Relaxed structures from a DFT study of an adlayer of NH on Ni(111)

They can include metastable forms and reference structures, such as a clean host or a free molecule. Learned potentials proposed many of the starting structures, and made any amorphous part.

A slab (HNNi64, net moment 39 μB), relaxed in rev-vdW-DF2 with the first 32 atoms held:
66
Lattice="9.8909 0 0 -4.9455 8.5658 0 0 0 22.5" pbc="T T F"
Ni 0 0 6
Ni 2.473 0 6
Ni 4.946 0 6
Ni 7.418 0 6
Ni -1.236 2.141 6
Ni 1.236 2.141 6
Ni 3.709 2.141 6
Ni 6.182 2.141 6
Ni -2.473 4.283 6
Ni 0 4.283 6
Ni 2.473 4.283 6
Ni 4.946 4.283 6
Ni -3.709 6.424 6
Ni -1.236 6.424 6
Ni 1.236 6.424 6
Ni 3.709 6.424 6
Ni 0 1.428 8.019
Ni 2.473 1.428 8.019
Ni 4.946 1.428 8.019
Ni 7.418 1.428 8.019
Ni -1.236 3.569 8.019
Ni 1.236 3.569 8.019
Ni 3.709 3.569 8.019
Ni 6.182 3.569 8.019
Ni -2.473 5.71 8.019
Ni 0 5.71 8.019
Ni 2.473 5.71 8.019
Ni 4.946 5.71 8.019
Ni -3.709 7.852 8.019
Ni -1.236 7.852 8.019
Ni 1.236 7.852 8.019
Ni 3.709 7.852 8.019
Ni 1.241 0.709 10.031
Ni 3.717 0.711 10.029
Ni 6.187 0.723 10.046
Ni 8.656 0.71 10.028
Ni 0.003 2.854 10.028
Ni 2.479 2.855 10.028
Ni 4.952 2.854 10.037
Ni 7.421 2.853 10.036
Ni -1.241 4.987 10.045
Ni 1.24 4.995 10.027
Ni 3.723 4.988 10.047
Ni 6.186 4.99 10.036
Ni -2.467 7.131 10.029
Ni 0.004 7.135 10.028
Ni 2.475 7.135 10.027
Ni 4.947 7.131 10.028
Ni -1.191 2.115 12.022
Ni 1.243 2.137 12.027
Ni 3.677 2.118 12.021
Ni 0.015 4.28 12.024
Ni 2.47 4.284 12.024
Ni -1.225 6.425 12.025
Ni 1.241 6.422 12.029
Ni 3.706 6.426 12.024
Ni -3.705 6.464 12.021
Ni -4.938 8.562 12.027
Ni -2.465 8.562 12.029
Ni 0.004 8.555 12.025
Ni 2.482 8.555 12.024
Ni 6.187 2.097 12.123
Ni -2.43 4.298 12.122
Ni 4.916 4.299 12.124
N 6.193 3.563 13.209
H 6.2 3.557 14.236

A slab (HNNi64, net moment 39 μB), relaxed in rev-vdW-DF2 with the first 32 atoms held:
66
Lattice="9.8909 0 0 -4.9455 8.5658 0 0 0 22.5" pbc="T T F"
Ni 0 0 6
Ni 2.473 0 6
Ni 4.946 0 6
Ni 7.418 0 6
Ni -1.236 2.141 6
Ni 1.236 2.141 6
Ni 3.709 2.141 6
Ni 6.182 2.141 6
Ni -2.473 4.283 6
Ni 0 4.283 6
Ni 2.473 4.283 6
Ni 4.946 4.283 6
Ni -3.709 6.424 6
Ni -1.236 6.424 6
Ni 1.236 6.424 6
Ni 3.709 6.424 6
Ni 0 1.428 8.019
Ni 2.473 1.428 8.019
Ni 4.946 1.428 8.019
Ni 7.418 1.428 8.019
Ni -1.236 3.569 8.019
Ni 1.236 3.569 8.019
Ni 3.709 3.569 8.019
Ni 6.182 3.569 8.019
Ni -2.473 5.71 8.019
Ni 0 5.71 8.019
Ni 2.473 5.71 8.019
Ni 4.946 5.71 8.019
Ni -3.709 7.852 8.019
Ni -1.236 7.852 8.019
Ni 1.236 7.852 8.019
Ni 3.709 7.852 8.019
Ni 1.233 0.705 10.043
Ni 3.711 0.709 10.025
Ni 6.188 0.71 10.024
Ni 8.666 0.706 10.043
Ni 0.005 2.85 10.03
Ni 2.478 2.852 10.031
Ni 4.95 2.856 10.025
Ni 7.423 2.852 10.031
Ni -1.232 4.994 10.03
Ni 1.243 4.995 10.03
Ni 3.715 5.004 10.043
Ni 6.187 5.003 10.043
Ni -2.476 7.13 10.043
Ni 0.005 7.135 10.031
Ni 2.485 7.132 10.043
Ni 4.95 7.136 10.016
Ni 2.515 0.014 12.018
Ni 7.388 0.018 12.019
Ni -1.232 2.148 12.028
Ni 1.245 2.147 12.029
Ni 3.715 2.138 12.026
Ni 6.187 2.138 12.025
Ni 4.954 4.239 12.018
Ni -2.455 4.273 12.028
Ni 0.008 4.278 12.032
Ni 2.472 4.272 12.029
Ni -1.219 6.414 12.028
Ni 1.233 6.417 12.028
Ni 0.006 8.563 12.025
Ni 0.007 0.036 12.125
Ni -3.665 6.399 12.129
Ni 3.681 6.401 12.125
N 4.95 7.135 13.213
H 4.942 7.14 14.24

A slab (H4N4Ni64, net moment 35.3 μB), relaxed in rev-vdW-DF2 with the first 32 atoms held:
72
Lattice="9.8909 0 0 -4.9455 8.5658 0 0 0 22.5" pbc="T T F"
Ni 0 0 6
Ni 2.473 0 6
Ni 4.946 0 6
Ni 7.418 0 6
Ni -1.236 2.141 6
Ni 1.236 2.141 6
Ni 3.709 2.141 6
Ni 6.182 2.141 6
Ni -2.473 4.283 6
Ni 0 4.283 6
Ni 2.473 4.283 6
Ni 4.946 4.283 6
Ni -3.709 6.424 6
Ni -1.236 6.424 6
Ni 1.236 6.424 6
Ni 3.709 6.424 6
Ni 0 1.428 8.019
Ni 2.473 1.428 8.019
Ni 4.946 1.428 8.019
Ni 7.418 1.428 8.019
Ni -1.236 3.569 8.019
Ni 1.236 3.569 8.019
Ni 3.709 3.569 8.019
Ni 6.182 3.569 8.019
Ni -2.473 5.71 8.019
Ni 0 5.71 8.019
Ni 2.473 5.71 8.019
Ni 4.946 5.71 8.019
Ni -3.709 7.852 8.019
Ni -1.236 7.852 8.019
Ni 1.236 7.852 8.019
Ni 3.709 7.852 8.019
Ni 3.715 0.711 10.024
Ni 8.661 0.711 10.024
Ni 0.005 2.851 10.024
Ni 2.478 2.853 10.024
Ni 4.951 2.851 10.024
Ni 7.423 2.853 10.024
Ni 1.242 4.994 10.024
Ni 6.188 4.994 10.024
Ni -2.467 7.134 10.024
Ni 0.005 7.135 10.024
Ni 2.478 7.134 10.024
Ni 4.95 7.135 10.024
Ni 1.244 0.709 10.065
Ni 6.189 0.709 10.065
Ni -1.229 4.992 10.065
Ni 3.717 4.992 10.065
Ni -1.23 2.138 11.998
Ni 3.715 2.138 11.998
Ni -3.703 6.421 11.998
Ni 1.243 6.421 11.998
Ni 0.038 0.014 12.104
Ni 2.456 0.01 12.105
Ni 4.984 0.014 12.104
Ni 7.401 0.01 12.105
Ni 1.244 2.102 12.104
Ni 6.189 2.102 12.104
Ni -2.435 4.297 12.104
Ni -0.017 4.293 12.105
Ni 2.511 4.297 12.104
Ni 4.929 4.293 12.105
Ni -1.229 6.384 12.104
Ni 3.716 6.384 12.104
N 1.251 3.561 13.2
N 6.196 3.561 13.2
N -1.222 7.843 13.2
N 3.724 7.843 13.2
H 1.254 3.559 14.226
H 6.199 3.559 14.226
H -1.219 7.842 14.226
H 3.726 7.842 14.226

A slab (H4N4Ni64, net moment 35.7 μB), relaxed in rev-vdW-DF2 with the first 32 atoms held:
72
Lattice="9.8909 0 0 -4.9455 8.5658 0 0 0 22.5" pbc="T T F"
Ni 0 0 6
Ni 2.473 0 6
Ni 4.946 0 6
Ni 7.418 0 6
Ni -1.236 2.141 6
Ni 1.236 2.141 6
Ni 3.709 2.141 6
Ni 6.182 2.141 6
Ni -2.473 4.283 6
Ni 0 4.283 6
Ni 2.473 4.283 6
Ni 4.946 4.283 6
Ni -3.709 6.424 6
Ni -1.236 6.424 6
Ni 1.236 6.424 6
Ni 3.709 6.424 6
Ni 0 1.428 8.019
Ni 2.473 1.428 8.019
Ni 4.946 1.428 8.019
Ni 7.418 1.428 8.019
Ni -1.236 3.569 8.019
Ni 1.236 3.569 8.019
Ni 3.709 3.569 8.019
Ni 6.182 3.569 8.019
Ni -2.473 5.71 8.019
Ni 0 5.71 8.019
Ni 2.473 5.71 8.019
Ni 4.946 5.71 8.019
Ni -3.709 7.852 8.019
Ni -1.236 7.852 8.019
Ni 1.236 7.852 8.019
Ni 3.709 7.852 8.019
Ni 1.242 0.709 10.024
Ni 3.725 0.714 10.044
Ni 6.186 0.711 10.026
Ni 8.652 0.704 10.043
Ni 2.471 2.846 10.043
Ni 0.004 2.852 10.026
Ni 4.951 2.851 10.024
Ni 7.434 2.856 10.044
Ni -1.231 4.992 10.024
Ni 1.252 4.997 10.044
Ni 3.713 4.994 10.026
Ni 6.18 4.987 10.043
Ni -2.469 7.135 10.026
Ni -0.002 7.129 10.043
Ni 2.478 7.134 10.024
Ni 4.961 7.139 10.044
Ni 2.505 0.01 12
Ni 6.214 2.151 12
Ni 0.032 4.293 12
Ni 3.741 6.434 12
Ni 4.918 0.011 12.102
Ni 1.238 2.134 12.103
Ni 3.715 2.095 12.102
Ni 8.627 2.152 12.101
Ni 7.424 4.236 12.102
Ni 2.446 4.294 12.101
Ni 4.947 4.275 12.103
Ni -1.235 6.417 12.103
Ni 1.242 6.377 12.102
Ni 6.155 6.435 12.102
Ni 4.951 8.519 12.102
Ni 2.474 8.558 12.103
N -0.015 1.405 13.205
N 3.694 3.546 13.205
N -2.487 5.687 13.204
N 1.222 7.828 13.205
H -0.01 1.405 14.231
H 3.699 3.546 14.23
H -2.482 5.686 14.23
H 1.227 7.828 14.231

A slab (H4N4Ni64, net moment 35.3 μB), relaxed in rev-vdW-DF2 with the first 32 atoms held:
72
Lattice="9.8909 0 0 -4.9455 8.5658 0 0 0 22.5" pbc="T T F"
Ni 0 0 6
Ni 2.473 0 6
Ni 4.946 0 6
Ni 7.418 0 6
Ni -1.236 2.141 6
Ni 1.236 2.141 6
Ni 3.709 2.141 6
Ni 6.182 2.141 6
Ni -2.473 4.283 6
Ni 0 4.283 6
Ni 2.473 4.283 6
Ni 4.946 4.283 6
Ni -3.709 6.424 6
Ni -1.236 6.424 6
Ni 1.236 6.424 6
Ni 3.709 6.424 6
Ni 0 1.428 8.019
Ni 2.473 1.428 8.019
Ni 4.946 1.428 8.019
Ni 7.418 1.428 8.019
Ni -1.236 3.569 8.019
Ni 1.236 3.569 8.019
Ni 3.709 3.569 8.019
Ni 6.182 3.569 8.019
Ni -2.473 5.71 8.019
Ni 0 5.71 8.019
Ni 2.473 5.71 8.019
Ni 4.946 5.71 8.019
Ni -3.709 7.852 8.019
Ni -1.236 7.852 8.019
Ni 1.236 7.852 8.019
Ni 3.709 7.852 8.019
Ni 1.243 0.713 10.021
Ni 3.716 0.713 10.026
Ni 6.187 0.711 10.025
Ni 8.659 0.712 10.028
Ni 7.424 2.842 10.05
Ni 0.007 2.86 10.04
Ni 4.949 2.862 10.043
Ni -1.227 4.99 10.027
Ni 1.242 4.994 10.006
Ni 3.707 4.987 10.04
Ni 6.186 4.99 10.025
Ni -2.475 7.128 10.024
Ni 0.013 7.143 10.047
Ni 2.484 7.125 10.045
Ni 4.95 7.142 10.038
Ni 2.481 2.848 10.062
Ni -2.441 4.27 12.006
Ni -1.252 6.436 11.999
Ni -2.453 8.526 11.999
Ni 2.48 8.544 12.006
Ni 1.279 2.118 12.099
Ni 3.702 2.144 12.102
Ni 6.226 2.158 12.104
Ni 8.634 2.165 12.111
Ni 2.465 4.24 12.101
Ni -0.03 4.316 12.109
Ni 4.956 4.279 12.105
Ni -3.652 6.438 12.103
Ni 1.248 6.463 12.102
Ni 3.721 6.457 12.093
Ni 0.012 8.526 12.113
Ni -4.935 8.56 12.099
N 0.001 1.433 13.207
N 4.967 1.419 13.201
N 1.242 5.024 13.207
N 4.982 5.727 13.204
H 0.005 1.429 14.233
H 4.966 1.426 14.227
H 1.239 5.018 14.233
H 4.989 5.722 14.23

A slab (H4N4Ni64, net moment 34.9 μB), relaxed in rev-vdW-DF2 with the first 32 atoms held:
72
Lattice="9.8909 0 0 -4.9455 8.5658 0 0 0 22.5" pbc="T T F"
Ni 0 0 6
Ni 2.473 0 6
Ni 4.946 0 6
Ni 7.418 0 6
Ni -1.236 2.141 6
Ni 1.236 2.141 6
Ni 3.709 2.141 6
Ni 6.182 2.141 6
Ni -2.473 4.283 6
Ni 0 4.283 6
Ni 2.473 4.283 6
Ni 4.946 4.283 6
Ni -3.709 6.424 6
Ni -1.236 6.424 6
Ni 1.236 6.424 6
Ni 3.709 6.424 6
Ni 0 1.428 8.019
Ni 2.473 1.428 8.019
Ni 4.946 1.428 8.019
Ni 7.418 1.428 8.019
Ni -1.236 3.569 8.019
Ni 1.236 3.569 8.019
Ni 3.709 3.569 8.019
Ni 6.182 3.569 8.019
Ni -2.473 5.71 8.019
Ni 0 5.71 8.019
Ni 2.473 5.71 8.019
Ni 4.946 5.71 8.019
Ni -3.709 7.852 8.019
Ni -1.236 7.852 8.019
Ni 1.236 7.852 8.019
Ni 3.709 7.852 8.019
Ni 3.715 0.719 10.04
Ni 8.661 0.719 10.04
Ni 0.006 2.841 10.041
Ni 2.478 2.849 10.007
Ni 4.951 2.841 10.041
Ni 7.423 2.849 10.007
Ni -1.236 4.999 10.043
Ni 1.247 4.988 10.022
Ni 3.71 4.999 10.043
Ni 6.192 4.989 10.022
Ni -2.468 7.139 10.022
Ni 0.006 7.138 10.028
Ni 2.478 7.139 10.022
Ni 4.952 7.138 10.028
Ni 1.241 0.709 10.069
Ni 6.187 0.709 10.069
Ni 0.013 4.307 11.989
Ni 4.958 4.307 11.989
Ni 1.235 6.386 12.005
Ni 6.181 6.386 12.005
Ni 0.028 0.005 12.113
Ni 4.973 0.005 12.113
Ni 1.224 2.116 12.106
Ni 6.169 2.116 12.106
Ni -1.206 2.161 12.104
Ni 3.74 2.161 12.104
Ni -2.468 4.314 12.102
Ni 2.478 4.314 12.102
Ni -1.234 6.377 12.108
Ni 3.711 6.377 12.108
Ni -2.495 8.533 12.098
Ni 2.45 8.533 12.099
N 2.462 2.87 13.204
N 7.407 2.871 13.204
N -1.221 7.824 13.204
N 3.725 7.824 13.205
H 2.462 2.865 14.23
H 7.408 2.864 14.23
H -1.215 7.828 14.23
H 3.731 7.827 14.231

A slab (H6N6Ni64, net moment 32.7 μB), relaxed in rev-vdW-DF2 with the first 32 atoms held:
76
Lattice="9.8909 0 0 -4.9455 8.5658 0 0 0 22.5" pbc="T T F"
Ni 0 0 6
Ni 2.473 0 6
Ni 4.946 0 6
Ni 7.418 0 6
Ni -1.236 2.141 6
Ni 1.236 2.141 6
Ni 3.709 2.141 6
Ni 6.182 2.141 6
Ni -2.473 4.283 6
Ni 0 4.283 6
Ni 2.473 4.283 6
Ni 4.946 4.283 6
Ni -3.709 6.424 6
Ni -1.236 6.424 6
Ni 1.236 6.424 6
Ni 3.709 6.424 6
Ni 0 1.428 8.019
Ni 2.473 1.428 8.019
Ni 4.946 1.428 8.019
Ni 7.418 1.428 8.019
Ni -1.236 3.569 8.019
Ni 1.236 3.569 8.019
Ni 3.709 3.569 8.019
Ni 6.182 3.569 8.019
Ni -2.473 5.71 8.019
Ni 0 5.71 8.019
Ni 2.473 5.71 8.019
Ni 4.946 5.71 8.019
Ni -3.709 7.852 8.019
Ni -1.236 7.852 8.019
Ni 1.236 7.852 8.019
Ni 3.709 7.852 8.019
Ni 1.25 0.711 10.016
Ni 3.71 0.713 10.024
Ni 6.187 0.728 10.03
Ni 8.661 0.728 10.032
Ni 7.424 2.844 10.046
Ni -1.232 5 10.028
Ni 1.237 4.996 9.997
Ni 3.707 4.989 10.019
Ni 6.19 5.005 10.043
Ni -2.477 7.125 10.021
Ni 0.014 7.143 10.05
Ni 2.484 7.133 10.033
Ni 4.959 7.138 10.046
Ni 2.482 2.849 10.058
Ni -0.001 2.855 10.051
Ni 4.959 2.862 10.055
Ni -2.438 4.295 12.024
Ni 2.484 8.535 11.982
Ni 4.938 8.559 12.042
Ni 1.292 2.117 12.078
Ni 3.689 2.15 12.087
Ni 2.465 4.244 12.088
Ni 0.011 4.324 12.068
Ni 4.905 4.292 12.061
Ni -1.208 6.427 12.063
Ni 1.263 6.465 12.101
Ni 3.695 6.457 12.063
Ni 0.045 8.544 12.068
Ni -2.449 8.56 12.064
Ni -1.211 2.145 12.273
Ni 6.187 2.154 12.251
Ni -3.697 6.429 12.293
N 0.12 1.353 13.237
N 4.859 1.37 13.235
N 1.252 5.023 13.202
N 4.833 5.672 13.244
N 7.429 3.001 13.289
N -2.339 7.183 13.258
H 1.238 5.006 14.229
H 0.2 1.284 14.258
H 4.797 1.336 14.258
H 7.415 3.113 14.309
H 4.73 5.623 14.264
H -2.235 7.232 14.278

A slab (H6N6Ni64, net moment 30.8 μB), relaxed in rev-vdW-DF2 with the first 32 atoms held:
76
Lattice="9.8909 0 0 -4.9455 8.5658 0 0 0 22.5" pbc="T T F"
Ni 0 0 6
Ni 2.473 0 6
Ni 4.946 0 6
Ni 7.418 0 6
Ni -1.236 2.141 6
Ni 1.236 2.141 6
Ni 3.709 2.141 6
Ni 6.182 2.141 6
Ni -2.473 4.283 6
Ni 0 4.283 6
Ni 2.473 4.283 6
Ni 4.946 4.283 6
Ni -3.709 6.424 6
Ni -1.236 6.424 6
Ni 1.236 6.424 6
Ni 3.709 6.424 6
Ni 0 1.428 8.019
Ni 2.473 1.428 8.019
Ni 4.946 1.428 8.019
Ni 7.418 1.428 8.019
Ni -1.236 3.569 8.019
Ni 1.236 3.569 8.019
Ni 3.709 3.569 8.019
Ni 6.182 3.569 8.019
Ni -2.473 5.71 8.019
Ni 0 5.71 8.019
Ni 2.473 5.71 8.019
Ni 4.946 5.71 8.019
Ni -3.709 7.852 8.019
Ni -1.236 7.852 8.019
Ni 1.236 7.852 8.019
Ni 3.709 7.852 8.019
Ni 1.234 0.711 9.998
Ni 3.706 0.709 10.045
Ni 6.18 0.711 9.998
Ni 8.652 0.71 10.045
Ni 0.008 2.852 10.014
Ni 4.953 2.852 10.014
Ni -1.236 4.994 10.041
Ni 3.71 4.994 10.041
Ni -2.474 7.141 10.021
Ni 2.472 7.141 10.021
Ni 2.468 2.872 10.051
Ni 7.414 2.872 10.051
Ni 1.244 4.982 10.058
Ni 6.19 4.982 10.058
Ni -0.007 7.128 10.052
Ni 4.939 7.128 10.052
Ni 3.716 2.099 12.03
Ni 8.661 2.099 12.03
Ni 1.177 6.425 12.039
Ni 6.123 6.425 12.039
Ni 2.486 0.005 12.089
Ni 7.431 0.005 12.089
Ni 1.241 2.125 12.07
Ni 6.186 2.125 12.07
Ni 0.032 4.265 12.078
Ni 4.977 4.264 12.078
Ni -1.228 6.459 12.1
Ni 3.717 6.459 12.1
Ni -0.028 8.539 12.094
Ni 4.918 8.539 12.094
Ni 2.462 4.271 12.32
Ni 7.408 4.271 12.319
N 1.212 0.69 13.198
N 6.158 0.689 13.198
N -1.113 3.445 13.223
N 3.832 3.444 13.223
N -2.53 5.873 13.223
N 2.416 5.874 13.223
H 1.224 0.697 14.225
H 6.17 0.695 14.225
H -1.004 3.428 14.244
H 3.942 3.426 14.244
H -2.506 5.979 14.244
H 2.441 5.98 14.244

A slab (H6N6Ni64, net moment 33.5 μB), relaxed in rev-vdW-DF2 with the first 32 atoms held:
76
Lattice="9.8909 0 0 -4.9455 8.5658 0 0 0 22.5" pbc="T T F"
Ni 0 0 6
Ni 2.473 0 6
Ni 4.946 0 6
Ni 7.418 0 6
Ni -1.236 2.141 6
Ni 1.236 2.141 6
Ni 3.709 2.141 6
Ni 6.182 2.141 6
Ni -2.473 4.283 6
Ni 0 4.283 6
Ni 2.473 4.283 6
Ni 4.946 4.283 6
Ni -3.709 6.424 6
Ni -1.236 6.424 6
Ni 1.236 6.424 6
Ni 3.709 6.424 6
Ni 0 1.428 8.019
Ni 2.473 1.428 8.019
Ni 4.946 1.428 8.019
Ni 7.418 1.428 8.019
Ni -1.236 3.569 8.019
Ni 1.236 3.569 8.019
Ni 3.709 3.569 8.019
Ni 6.182 3.569 8.019
Ni -2.473 5.71 8.019
Ni 0 5.71 8.019
Ni 2.473 5.71 8.019
Ni 4.946 5.71 8.019
Ni -3.709 7.852 8.019
Ni -1.236 7.852 8.019
Ni 1.236 7.852 8.019
Ni 3.709 7.852 8.019
Ni 3.716 0.719 10.018
Ni 6.177 0.717 10.038
Ni 8.662 0.709 10.004
Ni 0.017 2.848 10.037
Ni 4.945 2.847 10.018
Ni -1.24 4.999 10.046
Ni 1.252 4.986 10.037
Ni 6.201 4.983 10.028
Ni -2.452 7.128 10.028
Ni 2.481 7.134 10.004
Ni 4.952 7.135 10.03
Ni 1.25 0.712 10.051
Ni 2.46 2.863 10.056
Ni 7.434 2.856 10.052
Ni 3.718 4.986 10.051
Ni 0.007 7.124 10.052
Ni 7.404 0.008 11.987
Ni 0.022 4.27 12.015
Ni 4.976 4.293 12.047
Ni 6.164 6.434 11.975
Ni -2.466 8.534 12.047
Ni 4.992 0.025 12.076
Ni 3.728 2.131 12.052
Ni 6.183 2.089 12.077
Ni 8.646 2.083 12.051
Ni 1.283 6.461 12.051
Ni 3.766 6.455 12.072
Ni 4.947 8.501 12.072
Ni 1.244 2.111 12.257
Ni -2.453 4.258 12.258
Ni 2.503 4.292 12.258
Ni -1.205 6.42 12.258
N -0.091 1.321 13.237
N 6.099 3.486 13.234
N 2.52 5.844 13.237
N -1.205 7.966 13.233
N 2.58 2.793 13.295
N -1.097 4.917 13.285
H -0.161 1.277 14.259
H 2.653 2.751 14.318
H 6.02 3.447 14.256
H -0.999 4.86 14.306
H 2.522 5.926 14.259
H -1.211 8.053 14.256

A slab (H6N6Ni64, net moment 32 μB), relaxed in rev-vdW-DF2 with the first 32 atoms held:
76
Lattice="9.8909 0 0 -4.9455 8.5658 0 0 0 22.5" pbc="T T F"
Ni 0 0 6
Ni 2.473 0 6
Ni 4.946 0 6
Ni 7.418 0 6
Ni -1.236 2.141 6
Ni 1.236 2.141 6
Ni 3.709 2.141 6
Ni 6.182 2.141 6
Ni -2.473 4.283 6
Ni 0 4.283 6
Ni 2.473 4.283 6
Ni 4.946 4.283 6
Ni -3.709 6.424 6
Ni -1.236 6.424 6
Ni 1.236 6.424 6
Ni 3.709 6.424 6
Ni 0 1.428 8.019
Ni 2.473 1.428 8.019
Ni 4.946 1.428 8.019
Ni 7.418 1.428 8.019
Ni -1.236 3.569 8.019
Ni 1.236 3.569 8.019
Ni 3.709 3.569 8.019
Ni 6.182 3.569 8.019
Ni -2.473 5.71 8.019
Ni 0 5.71 8.019
Ni 2.473 5.71 8.019
Ni 4.946 5.71 8.019
Ni -3.709 7.852 8.019
Ni -1.236 7.852 8.019
Ni 1.236 7.852 8.019
Ni 3.709 7.852 8.019
Ni 1.237 0.697 10.038
Ni 3.711 0.719 10.022
Ni 6.177 0.709 10.028
Ni 2.463 2.844 10.033
Ni 4.952 2.849 10.023
Ni 7.436 2.849 10.025
Ni -0.011 2.856 10.038
Ni 1.247 4.987 10.021
Ni 3.711 4.998 10.024
Ni 6.18 4.991 10.047
Ni 0 7.133 10.039
Ni 2.471 7.128 10.027
Ni 4.952 7.149 10.025
Ni 8.672 0.72 10.06
Ni -1.245 5.011 10.055
Ni -2.461 7.117 10.055
Ni 2.475 0.023 12.028
Ni 1.251 2.142 12.035
Ni 0.028 4.26 12.026
Ni 2.445 8.54 11.964
Ni 4.992 0.034 12.091
Ni 3.718 2.125 12.088
Ni 6.188 2.098 12.06
Ni 2.47 4.287 12.087
Ni 4.95 4.275 12.084
Ni 7.396 4.301 12.078
Ni 1.297 6.432 12.088
Ni 3.683 6.439 12.062
Ni 6.196 6.38 12.077
Ni 8.648 2.15 12.264
Ni -1.229 6.419 12.318
Ni 4.957 8.543 12.257
N 7.297 2.91 13.239
N 3.694 3.552 13.202
N 0.153 5.597 13.224
N 4.943 6.996 13.238
N -1.25 8.025 13.225
N 0.12 1.485 13.286
H 3.679 3.546 14.228
H 0.25 5.572 14.245
H -1.221 8.119 14.247
H 0.209 1.531 14.308
H 7.218 2.957 14.261
H 4.94 6.911 14.261

A slab (H8N8Ni64, net moment 32.1 μB), relaxed in rev-vdW-DF2 with the first 32 atoms held:
80
Lattice="9.8909 0 0 -4.9455 8.5658 0 0 0 22.5" pbc="T T F"
Ni 0 0 6
Ni 2.473 0 6
Ni 4.946 0 6
Ni 7.418 0 6
Ni -1.236 2.141 6
Ni 1.236 2.141 6
Ni 3.709 2.141 6
Ni 6.182 2.141 6
Ni -2.473 4.283 6
Ni 0 4.283 6
Ni 2.473 4.283 6
Ni 4.946 4.283 6
Ni -3.709 6.424 6
Ni -1.236 6.424 6
Ni 1.236 6.424 6
Ni 3.709 6.424 6
Ni 0 1.428 8.019
Ni 2.473 1.428 8.019
Ni 4.946 1.428 8.019
Ni 7.418 1.428 8.019
Ni -1.236 3.569 8.019
Ni 1.236 3.569 8.019
Ni 3.709 3.569 8.019
Ni 6.182 3.569 8.019
Ni -2.473 5.71 8.019
Ni 0 5.71 8.019
Ni 2.473 5.71 8.019
Ni 4.946 5.71 8.019
Ni -3.709 7.852 8.019
Ni -1.236 7.852 8.019
Ni 1.236 7.852 8.019
Ni 3.709 7.852 8.019
Ni 3.727 0.707 10.018
Ni 6.175 0.718 10.044
Ni 8.67 0.702 10.018
Ni 0.018 2.848 10.018
Ni 4.961 2.843 10.019
Ni 2.465 2.86 10.044
Ni -1.244 5.001 10.044
Ni 1.251 4.984 10.019
Ni 6.2 4.99 10.018
Ni -2.458 7.126 10.018
Ni 2.491 7.131 10.018
Ni 4.938 7.142 10.044
Ni 1.241 0.711 10.062
Ni 7.423 2.853 10.062
Ni 3.713 4.994 10.062
Ni 0.004 7.136 10.062
Ni -1.218 2.13 11.997
Ni 3.731 2.129 12
Ni 0.022 4.27 12
Ni 4.964 4.272 11.997
Ni -3.686 6.411 12.001
Ni 1.255 6.414 11.997
Ni -2.454 8.554 11.997
Ni 2.495 8.553 12.001
Ni 1.259 2.135 12.241
Ni 6.198 2.125 12.239
Ni -2.45 4.276 12.24
Ni 2.49 4.267 12.241
Ni -1.219 6.408 12.241
Ni 3.732 6.418 12.24
Ni -4.929 8.549 12.24
Ni 0.022 8.559 12.24
N 6.324 0.631 13.276
N -0.094 1.481 13.269
N 2.615 2.773 13.276
N 6.089 3.623 13.269
N -1.093 4.914 13.275
N 2.379 5.765 13.269
N 5.089 7.055 13.275
N -1.33 7.906 13.27
H 6.388 0.595 14.301
H -0.156 1.516 14.294
H 2.681 2.735 14.301
H 6.028 3.658 14.294
H -1.027 4.876 14.3
H 2.318 5.801 14.294
H 5.154 7.018 14.3
H -1.391 7.942 14.295

A slab (H8N8Ni64, net moment 31.3 μB), relaxed in rev-vdW-DF2 with the first 32 atoms held:
80
Lattice="9.8909 0 0 -4.9455 8.5658 0 0 0 22.5" pbc="T T F"
Ni 0 0 6
Ni 2.473 0 6
Ni 4.946 0 6
Ni 7.418 0 6
Ni -1.236 2.141 6
Ni 1.236 2.141 6
Ni 3.709 2.141 6
Ni 6.182 2.141 6
Ni -2.473 4.283 6
Ni 0 4.283 6
Ni 2.473 4.283 6
Ni 4.946 4.283 6
Ni -3.709 6.424 6
Ni -1.236 6.424 6
Ni 1.236 6.424 6
Ni 3.709 6.424 6
Ni 0 1.428 8.019
Ni 2.473 1.428 8.019
Ni 4.946 1.428 8.019
Ni 7.418 1.428 8.019
Ni -1.236 3.569 8.019
Ni 1.236 3.569 8.019
Ni 3.709 3.569 8.019
Ni 6.182 3.569 8.019
Ni -2.473 5.71 8.019
Ni 0 5.71 8.019
Ni 2.473 5.71 8.019
Ni 4.946 5.71 8.019
Ni -3.709 7.852 8.019
Ni -1.236 7.852 8.019
Ni 1.236 7.852 8.019
Ni 3.709 7.852 8.019
Ni 1.258 0.718 10.022
Ni 6.178 0.724 10.035
Ni 8.655 0.722 10.017
Ni 0.005 2.841 10.039
Ni 2.473 2.833 10.034
Ni 7.425 2.841 10.038
Ni -1.236 5.013 10.011
Ni 1.24 5.01 10.015
Ni 3.701 4.997 10
Ni 6.186 5.011 10.019
Ni -2.468 7.119 10.044
Ni 2.466 7.121 10.036
Ni 4.953 7.142 10.041
Ni 3.735 0.717 10.06
Ni 4.953 2.855 10.05
Ni -0.003 7.151 10.081
Ni -0.002 4.238 11.961
Ni -2.467 4.312 11.992
Ni 2.469 4.294 12.009
Ni 4.932 4.312 12.005
Ni -2.442 8.555 12.009
Ni 2.553 8.56 11.99
Ni 4.945 8.553 12.002
Ni 3.688 6.427 12.067
Ni 1.236 2.118 12.228
Ni 8.644 2.139 12.231
Ni 3.677 2.163 12.166
Ni 6.187 2.21 12.202
Ni 1.26 6.348 12.222
Ni 0.063 8.562 12.245
Ni -1.252 6.405 12.254
Ni 6.164 6.446 12.281
N -0.009 5.503 13.244
N 4.835 5.651 13.238
N 1.469 7.839 13.22
N -0.013 1.286 13.265
N 4.911 1.495 13.291
N 2.462 2.983 13.255
N 7.432 3.017 13.262
N -2.464 7.281 13.295
H 1.516 7.901 14.244
H -0.022 1.216 14.289
H 4.924 1.535 14.318
H 2.501 3.019 14.281
H 7.418 3.087 14.287
H 0.017 5.447 14.269
H 4.75 5.596 14.259
H -2.462 7.372 14.319
